Relaxed structures: P63/mmc BaAgSb(10-10) on F-43m GaN(110)

2 cells of BaAgSb(10-10) on 6 of GaN(110), with [0001] along [001]; the film is strained by −1.5% and −2.3% in the plane and +1.2% along its normal. The learned potential PET-MAD placed the film on the substrate, for up to three pairs of terminations. DFT then relaxed up to 6 Å on each side of the interface, with the rest of the substrate held and the rest of the film rigid, and the same atoms of each slab alone.

The interface (24 Ag, 24 Ba, 72 Ga, 72 N and 24 Sb atoms), relaxed in r2SCAN+rVV10:
216
Lattice="0 8.993 0 -9.5386 0 0 0 0 60.48" pbc="T T F"
N -9.536 3.362 7.733
N -6.356 3.362 7.733
N -3.177 3.362 7.733
N -9.536 7.858 7.733
N -6.356 7.858 7.733
N -3.177 7.858 7.733
Ga -7.947 2.466 7.961
Ga -4.767 2.466 7.961
Ga -1.588 2.466 7.961
Ga -7.947 6.962 7.961
Ga -4.767 6.962 7.961
Ga -1.588 6.962 7.961
Ga -9.537 0.015 9.291
Ga -6.357 0.015 9.291
Ga -3.177 0.015 9.291
N -7.947 1.116 9.331
N -4.768 1.116 9.331
N -1.588 1.116 9.331
Ga -9.537 4.512 9.291
Ga -6.357 4.512 9.291
Ga -3.177 4.512 9.291
N -7.947 5.612 9.331
N -4.768 5.612 9.331
N -1.588 5.612 9.331
Ga -7.948 2.258 10.943
Ga -4.768 2.258 10.943
Ga -1.589 2.258 10.943
N -6.358 3.382 10.915
N -3.179 3.382 10.915
N 0.001 3.382 10.915
Ga -7.948 6.754 10.943
Ga -4.768 6.754 10.943
Ga -1.589 6.754 10.943
N -6.358 7.878 10.915
N -3.179 7.878 10.915
N 0.001 7.878 10.915
Ga -6.359 0 12.508
Ga -3.179 0 12.508
Ga 0 0 12.508
N -7.949 1.124 12.508
N -4.769 1.124 12.508
N -1.59 1.124 12.508
Ga -6.359 4.497 12.508
Ga -3.179 4.497 12.508
Ga 0 4.497 12.508
N -7.949 5.621 12.508
N -4.769 5.621 12.508
N -1.59 5.621 12.508
Ga -7.949 2.248 14.098
Ga -4.769 2.248 14.098
Ga -1.59 2.248 14.098
N -6.359 3.372 14.098
N -3.179 3.372 14.098
N 0 3.372 14.098
Ga -7.949 6.745 14.098
Ga -4.769 6.745 14.098
Ga -1.59 6.745 14.098
N -6.359 7.869 14.098
N -3.179 7.869 14.098
N 0 7.869 14.098
Ga -6.359 0 15.688
Ga -3.179 0 15.688
Ga 0 0 15.688
N -7.949 1.124 15.688
N -4.769 1.124 15.688
N -1.59 1.124 15.688
Ga -6.359 4.497 15.688
Ga -3.179 4.497 15.688
Ga 0 4.497 15.688
N -7.949 5.621 15.688
N -4.769 5.621 15.688
N -1.59 5.621 15.688
Ga -7.949 2.248 17.278
Ga -4.769 2.248 17.278
Ga -1.59 2.248 17.278
N -6.359 3.372 17.278
N -3.179 3.372 17.278
N 0 3.372 17.278
Ga -7.949 6.745 17.278
Ga -4.769 6.745 17.278
Ga -1.59 6.745 17.278
N -6.359 7.869 17.278
N -3.179 7.869 17.278
N 0 7.869 17.278
Ga -6.359 0 18.868
Ga -3.179 0 18.868
Ga 0 0 18.868
N -7.949 1.124 18.868
N -4.769 1.124 18.868
N -1.59 1.124 18.868
Ga -6.359 4.497 18.868
Ga -3.179 4.497 18.868
Ga 0 4.497 18.868
N -7.949 5.621 18.868
N -4.769 5.621 18.868
N -1.59 5.621 18.868
Ga -7.949 2.257 20.449
Ga -7.949 6.741 20.444
N -6.354 7.859 20.436
N -0.006 7.859 20.436
Ga -4.762 2.256 20.454
Ga -1.598 2.256 20.454
N -6.355 3.369 20.451
N -3.18 3.381 20.471
N -0.005 3.369 20.452
Ga -4.765 6.728 20.474
Ga -1.595 6.728 20.474
N -3.18 7.863 20.461
Ga -6.352 0.014 21.986
Ga -0.009 0.014 21.986
N -7.95 1.134 22.027
Ga -6.358 4.498 22.037
Ga -0.003 4.498 22.038
N -7.95 5.603 22
Ga -3.18 8.989 22.037
N -4.761 1.141 22.05
N -1.599 1.141 22.05
Ga -3.18 4.489 22.092
N -4.764 5.61 22.065
N -1.597 5.61 22.066
N -6.341 7.815 23.534
N -0.021 7.815 23.535
Ga -7.95 6.738 23.59
Ga -7.95 2.27 23.656
Ga -4.764 2.299 23.651
Ga -1.597 2.299 23.651
N -9.533 3.383 23.652
N -6.367 3.382 23.651
N -3.181 3.4 23.737
Ga -4.764 6.696 23.712
Ga -1.597 6.695 23.714
N -3.181 7.84 23.652
Ga -9.509 0.107 24.898
Ga -6.392 0.107 24.897
Ga -3.182 0.177 25.018
N -7.95 1.032 25.159
N -4.816 1.043 25.206
N -1.548 1.043 25.206
Ga -9.475 4.668 25.174
Ga -6.425 4.669 25.17
N -7.95 5.751 25.183
N -4.806 5.669 25.337
N -1.556 5.669 25.339
Ga -3.182 4.634 25.4
Ag -5.543 2.683 26.63
Ag -0.833 2.683 26.631
Sb -7.958 3.354 27.639
Sb -3.188 3.301 27.812
Ba -5.526 5.859 28.338
Ba -0.851 5.859 28.338
Ba -5.604 1.17 29.388
Ba -0.774 1.169 29.389
Sb -7.959 7.749 30.271
Sb -3.19 7.796 30.273
Ag -7.959 3.861 30.355
Ag -3.189 3.832 30.49
Sb -5.594 3.544 31.807
Sb -0.785 3.544 31.808
Ag -5.576 7.785 31.783
Ag -0.803 7.785 31.783
Ba -7.959 1.247 33.213
Ba -3.189 1.247 33.213
Ba -7.959 5.743 33.213
Ba -3.189 5.743 33.213
Ag -5.574 3.495 34.617
Ag -0.805 3.495 34.617
Sb -5.574 7.992 34.625
Sb -0.805 7.992 34.625
Sb -7.959 3.495 36.047
Sb -3.189 3.495 36.047
Ag -7.959 7.992 36.055
Ag -3.189 7.992 36.055
Ba -5.574 1.247 37.459
Ba -0.805 1.247 37.459
Ba -5.574 5.743 37.459
Ba -0.805 5.743 37.459
Ag -7.959 3.495 38.863
Ag -3.189 3.495 38.863
Sb -7.959 7.992 38.871
Sb -3.189 7.992 38.871
Sb -5.574 3.495 40.293
Sb -0.805 3.495 40.293
Ag -5.574 7.992 40.301
Ag -0.805 7.992 40.301
Ba -7.959 1.247 41.705
Ba -3.189 1.247 41.705
Ba -7.959 5.743 41.705
Ba -3.189 5.743 41.705
Ag -5.574 3.495 43.109
Ag -0.805 3.495 43.109
Sb -5.574 7.992 43.117
Sb -0.805 7.992 43.117
Sb -7.959 3.495 44.539
Sb -3.189 3.495 44.539
Ag -7.959 7.992 44.547
Ag -3.189 7.992 44.547
Ba -5.574 1.247 45.951
Ba -0.805 1.247 45.951
Ba -5.574 5.743 45.951
Ba -0.805 5.743 45.951
Ag -7.954 3.495 47.331
Ag -3.185 3.495 47.331
Sb -7.958 7.992 47.375
Sb -3.189 7.992 47.375
Sb -5.572 3.493 48.828
Sb -0.802 3.493 48.828
Ag -5.573 7.994 48.802
Ag -0.804 7.994 48.802
Ba -7.955 1.251 50.129
Ba -3.186 1.251 50.129
Ba -7.957 5.738 50.126
Ba -3.188 5.738 50.126
Sb -5.572 7.986 51.621
Sb -0.802 7.986 51.621
Ag -7.956 7.985 52.738
Ag -3.187 7.985 52.738

The strained slab of P63/mmc BaAgSb(10-10) alone (24 Ag, 24 Ba and 24 Sb atoms), relaxed in r2SCAN+rVV10:
72
Lattice="0 8.993 0 -9.5386 0 0 0 0 40.32" pbc="T T F"
Ag -0.808 3.435 7.049
Ag -5.577 3.433 7.05
Sb -7.962 3.433 8.137
Sb -3.192 3.439 8.138
Ba -5.576 1.183 9.605
Ba -0.809 1.184 9.606
Ba -5.579 5.69 9.602
Ba -0.807 5.691 9.602
Ag -7.961 3.437 10.936
Ag -3.192 3.441 10.937
Sb -7.962 7.934 10.929
Sb -3.192 7.932 10.929
Sb -5.577 3.437 12.37
Sb -0.808 3.438 12.37
Ag -5.577 7.933 12.399
Ag -0.807 7.933 12.399
Ba -7.963 1.189 13.793
Ba -3.193 1.189 13.793
Ba -7.963 5.686 13.793
Ba -3.193 5.686 13.793
Ag -5.578 3.438 15.197
Ag -0.809 3.438 15.197
Sb -5.578 7.934 15.205
Sb -0.809 7.934 15.205
Sb -7.963 3.437 16.626
Sb -3.193 3.437 16.626
Ag -7.963 7.934 16.635
Ag -3.193 7.934 16.635
Ba -5.578 1.189 18.039
Ba -0.809 1.189 18.039
Ba -5.578 5.686 18.039
Ba -0.809 5.686 18.039
Ag -7.963 3.438 19.443
Ag -3.193 3.438 19.443
Sb -7.963 7.934 19.451
Sb -3.193 7.934 19.451
Sb -5.578 3.437 20.872
Sb -0.809 3.437 20.872
Ag -5.578 7.934 20.881
Ag -0.809 7.934 20.881
Ba -7.963 1.189 22.285
Ba -3.193 1.189 22.285
Ba -7.963 5.686 22.285
Ba -3.193 5.686 22.285
Ag -5.578 3.438 23.689
Ag -0.809 3.438 23.689
Sb -5.578 7.934 23.697
Sb -0.809 7.934 23.697
Sb -7.963 3.437 25.118
Sb -3.193 3.437 25.118
Ag -7.963 7.934 25.127
Ag -3.193 7.934 25.127
Ba -5.578 1.189 26.531
Ba -0.809 1.189 26.531
Ba -5.578 5.686 26.531
Ba -0.809 5.686 26.531
Ag -7.958 3.438 27.911
Ag -3.189 3.438 27.911
Sb -7.962 7.934 27.954
Sb -3.192 7.934 27.954
Sb -5.575 3.436 29.408
Sb -0.806 3.436 29.408
Ag -5.577 7.936 29.382
Ag -0.807 7.936 29.382
Ba -7.959 1.194 30.709
Ba -3.189 1.194 30.709
Ba -7.961 5.681 30.706
Ba -3.192 5.681 30.706
Sb -5.575 7.928 32.201
Sb -0.806 7.928 32.201
Ag -7.96 7.927 33.318
Ag -3.191 7.927 33.318
